Relaxed structures from a DFT study of these cases:
- pseudomorphic Os on Ir(111)
- Os (P63/mmc)

They can include metastable forms and reference structures, such as a clean host or a free molecule. Learned potentials proposed many of the starting structures, and made any amorphous part.

Whole layers (Ir8Os), relaxed in r2SCAN+rVV10 with the first 2 atoms held:
9
Lattice="2.7111 0 0 1.3555 2.3478 0 0 0 37.5" pbc="T T F"
Ir 1.355 0.783 2
Ir 2.711 1.565 4.214
Ir 0.001 0 6.407
Ir 1.357 0.783 8.628
Ir 2.713 1.566 10.841
Ir 0.002 0.001 13.057
Ir 1.358 0.784 15.268
Ir 2.715 1.567 17.522
Os 0.004 0.002 19.64

Whole layers (Ir8Os), relaxed in r2SCAN+rVV10 with the first 2 atoms held:
9
Lattice="2.7111 0 0 1.3555 2.3478 0 0 0 37.5" pbc="T T F"
Ir 1.355 0.783 2
Ir 2.711 1.565 4.214
Ir 4.066 2.347 6.408
Ir 1.354 0.782 8.628
Ir 2.709 1.564 10.844
Ir 4.065 2.347 13.06
Ir 1.353 0.781 15.272
Ir 2.708 1.564 17.511
Os 1.353 0.781 19.639

Whole layers (Ir8Os), relaxed in PBEsol with the first 2 atoms held:
9
Lattice="2.7085 0 0 1.3542 2.3456 0 0 0 37.4648" pbc="T T F"
Ir 1.354 0.782 1.998
Ir 2.708 1.564 4.21
Ir 0.001 0.001 6.403
Ir 1.357 0.783 8.622
Ir 2.712 1.566 10.833
Ir 0.005 0.003 13.048
Ir 1.36 0.785 15.258
Ir 2.715 1.568 17.505
Os 0.007 0.004 19.624

Whole layers (Ir8Os), relaxed in rev-vdW-DF2 with the first 2 atoms held:
9
Lattice="2.7288 0 0 1.3644 2.3632 0 0 0 37.7456" pbc="T T F"
Ir 1.364 0.788 2.013
Ir 2.729 1.575 4.241
Ir 0.001 0 6.451
Ir 1.366 0.788 8.686
Ir 2.731 1.576 10.914
Ir 0.002 0.001 13.145
Ir 1.367 0.789 15.372
Ir 2.732 1.577 17.638
Os 0.004 0.002 19.77

Whole layers (Ir8Os), relaxed in RPBE with the first 2 atoms held:
9
Lattice="2.7481 0 0 1.374 2.3799 0 0 0 38.0126" pbc="T T F"
Ir 1.374 0.793 2.027
Ir 2.748 1.587 4.271
Ir 0.001 0.001 6.495
Ir 1.376 0.795 8.746
Ir 2.752 1.589 10.99
Ir 0.005 0.003 13.236
Ir 1.38 0.797 15.479
Ir 2.755 1.591 17.763
Os 0.007 0.004 19.904

Whole layers (Ir8Os2), relaxed in r2SCAN+rVV10 with the first 2 atoms held:
10
Lattice="2.7111 0 0 1.3555 2.3478 0 0 0 37.5" pbc="T T F"
Ir 1.355 0.783 2
Ir 2.711 1.565 4.214
Ir 0 0 6.407
Ir 1.355 0.782 8.63
Ir 2.711 1.565 10.844
Ir 4.066 2.348 13.055
Ir 1.355 0.782 15.264
Ir 2.711 1.565 17.51
Os 0.001 0 19.737
Os 1.357 0.783 21.826

Whole layers (Ir8Os2), relaxed in r2SCAN+rVV10 with the first 2 atoms held:
10
Lattice="2.7111 0 0 1.3555 2.3478 0 0 0 37.5" pbc="T T F"
Ir 1.355 0.783 2
Ir 2.711 1.565 4.214
Ir 4.063 2.347 6.407
Ir 1.348 0.781 8.63
Ir 2.7 1.563 10.843
Ir 4.053 2.345 13.054
Ir 1.339 0.779 15.264
Ir 2.692 1.561 17.523
Os 4.046 2.343 19.705
Os 2.689 1.561 21.773

Whole layers (Ir8Os2), relaxed in PBEsol with the first 2 atoms held:
10
Lattice="2.7085 0 0 1.3542 2.3456 0 0 0 37.4648" pbc="T T F"
Ir 1.354 0.782 1.998
Ir 2.708 1.564 4.21
Ir 4.061 2.345 6.402
Ir 1.351 0.781 8.621
Ir 2.704 1.563 10.833
Ir 4.057 2.344 13.041
Ir 1.347 0.78 15.249
Ir 2.7 1.562 17.506
Os 4.053 2.344 19.685
Os 2.699 1.562 21.754

Whole layers (Ir8Os2), relaxed in rev-vdW-DF2 with the first 2 atoms held:
10
Lattice="2.7288 0 0 1.3644 2.3632 0 0 0 37.7456" pbc="T T F"
Ir 1.364 0.788 2.013
Ir 2.729 1.575 4.241
Ir 4.092 2.363 6.449
Ir 1.361 0.787 8.686
Ir 2.725 1.575 10.914
Ir 4.088 2.362 13.139
Ir 1.358 0.786 15.363
Ir 2.721 1.574 17.637
Os 4.085 2.361 19.831
Os 2.721 1.574 21.911

Whole layers (Ir8Os2), relaxed in RPBE with the first 2 atoms held:
10
Lattice="2.7481 0 0 1.374 2.3799 0 0 0 38.0126" pbc="T T F"
Ir 1.374 0.793 2.027
Ir 2.748 1.587 4.271
Ir 0.001 0 6.493
Ir 1.375 0.794 8.746
Ir 2.749 1.587 10.99
Ir 0.001 0 13.231
Ir 1.374 0.794 15.47
Ir 2.747 1.587 17.763
Os 4.12 2.38 19.971
Os 2.745 1.586 22.06

Whole layers (Ir8Os3), relaxed in r2SCAN+rVV10 with the first 2 atoms held:
11
Lattice="2.7111 0 0 1.3555 2.3478 0 0 0 37.5" pbc="T T F"
Ir 1.355 0.783 2
Ir 2.711 1.565 4.214
Ir 2.71 0.001 6.407
Ir 1.353 0.785 8.629
Ir 2.707 1.568 10.844
Ir 2.706 0.004 13.059
Ir 1.349 0.787 15.265
Ir 2.703 1.571 17.507
Os 2.703 0.006 19.712
Os 2.702 1.572 21.847
Os 2.702 0.007 23.931

Whole layers (Ir8Os3), relaxed in r2SCAN+rVV10 with the first 2 atoms held:
11
Lattice="2.7111 0 0 1.3555 2.3478 0 0 0 37.5" pbc="T T F"
Ir 1.355 0.783 2
Ir 2.711 1.565 4.214
Ir 4.065 2.347 6.406
Ir 1.353 0.781 8.628
Ir 2.708 1.563 10.842
Ir 4.063 2.345 13.056
Ir 1.351 0.779 15.262
Ir 2.706 1.562 17.51
Os 4.063 2.344 19.692
Os 2.707 1.562 21.871
Os 1.352 0.779 24.001

Whole layers (Ir8Os3), relaxed in PBEsol with the first 2 atoms held:
11
Lattice="2.7085 0 0 1.3542 2.3456 0 0 0 37.4648" pbc="T T F"
Ir 1.354 0.782 1.998
Ir 2.708 1.564 4.21
Ir 2.705 0.002 6.402
Ir 1.348 0.787 8.621
Ir 2.7 1.571 10.834
Ir 2.697 0.009 13.047
Ir 1.341 0.792 15.252
Ir 2.693 1.575 17.489
Os 2.692 0.013 19.693
Os 2.691 1.577 21.828
Os 2.691 0.013 23.914

Whole layers (Ir8Os3), relaxed in rev-vdW-DF2 with the first 2 atoms held:
11
Lattice="2.7288 0 0 1.3644 2.3632 0 0 0 37.7456" pbc="T T F"
Ir 1.364 0.788 2.013
Ir 2.729 1.575 4.241
Ir 2.728 0.001 6.449
Ir 1.362 0.789 8.684
Ir 2.726 1.578 10.914
Ir 2.725 0.003 13.143
Ir 1.36 0.791 15.364
Ir 2.723 1.58 17.619
Os 2.723 0.004 19.837
Os 2.722 1.58 21.984
Os 2.722 0.005 24.081

Whole layers (Ir8Os3), relaxed in RPBE with the first 2 atoms held:
11
Lattice="2.7481 0 0 1.374 2.3799 0 0 0 38.0126" pbc="T T F"
Ir 1.374 0.793 2.027
Ir 2.748 1.587 4.271
Ir 0 0 6.493
Ir 1.374 0.793 8.745
Ir 2.747 1.587 10.99
Ir 2.747 0 13.236
Ir 1.372 0.794 15.471
Ir 2.745 1.588 17.746
Os 2.743 0.002 19.977
Os 2.743 1.589 22.135
Os 2.742 0.003 24.242

Whole layers (Ir8Os), relaxed in r2SCAN+rVV10 with the first 2 atoms held:
9
Lattice="2.7111 0 0 1.3555 2.3478 0 0 0 37.5" pbc="T T F"
Ir 1.355 0.783 2
Ir 2.711 1.565 4.214
Ir 0.001 0.001 6.409
Ir 1.358 0.784 8.63
Ir 2.714 1.567 10.843
Ir 0.004 0.002 13.055
Ir 1.36 0.785 15.311
Os 2.717 1.568 17.488
Ir 0.006 0.003 19.621

Whole layers (Ir8Os), relaxed in r2SCAN+rVV10 with the first 2 atoms held:
9
Lattice="2.7111 0 0 1.3555 2.3478 0 0 0 37.5" pbc="T T F"
Ir 1.355 0.783 2
Ir 2.711 1.565 4.214
Ir 0.002 0.001 6.407
Ir 1.36 0.785 8.628
Ir 2.717 1.569 10.842
Ir 0.008 0.004 13.053
Ir 1.365 0.788 15.313
Os 2.721 1.571 17.466
Ir 1.366 0.789 19.597

Whole layers (Ir8Os), relaxed in PBEsol with the first 2 atoms held:
9
Lattice="2.7085 0 0 1.3542 2.3456 0 0 0 37.4648" pbc="T T F"
Ir 1.354 0.782 1.998
Ir 2.708 1.564 4.21
Ir 0.001 0.001 6.403
Ir 1.356 0.783 8.621
Ir 2.711 1.565 10.831
Ir 0.003 0.002 13.042
Ir 1.358 0.784 15.293
Os 2.713 1.566 17.468
Ir 0.005 0.003 19.599

Whole layers (Ir8Os), relaxed in rev-vdW-DF2 with the first 2 atoms held:
9
Lattice="2.7288 0 0 1.3644 2.3632 0 0 0 37.7456" pbc="T T F"
Ir 1.364 0.788 2.013
Ir 2.729 1.575 4.241
Ir 0.002 0.001 6.451
Ir 1.369 0.79 8.686
Ir 2.735 1.579 10.914
Ir 0.008 0.005 13.141
Ir 1.375 0.794 15.411
Os 2.74 1.582 17.599
Ir 0.011 0.006 19.745

Whole layers (Ir8Os), relaxed in RPBE with the first 2 atoms held:
9
Lattice="2.7481 0 0 1.374 2.3799 0 0 0 38.0126" pbc="T T F"
Ir 1.374 0.793 2.027
Ir 2.748 1.587 4.271
Ir 0.001 0.001 6.494
Ir 1.376 0.794 8.746
Ir 2.75 1.588 10.989
Ir 0.003 0.002 13.231
Ir 1.378 0.795 15.52
Os 2.752 1.589 17.719
Ir 0.004 0.002 19.878
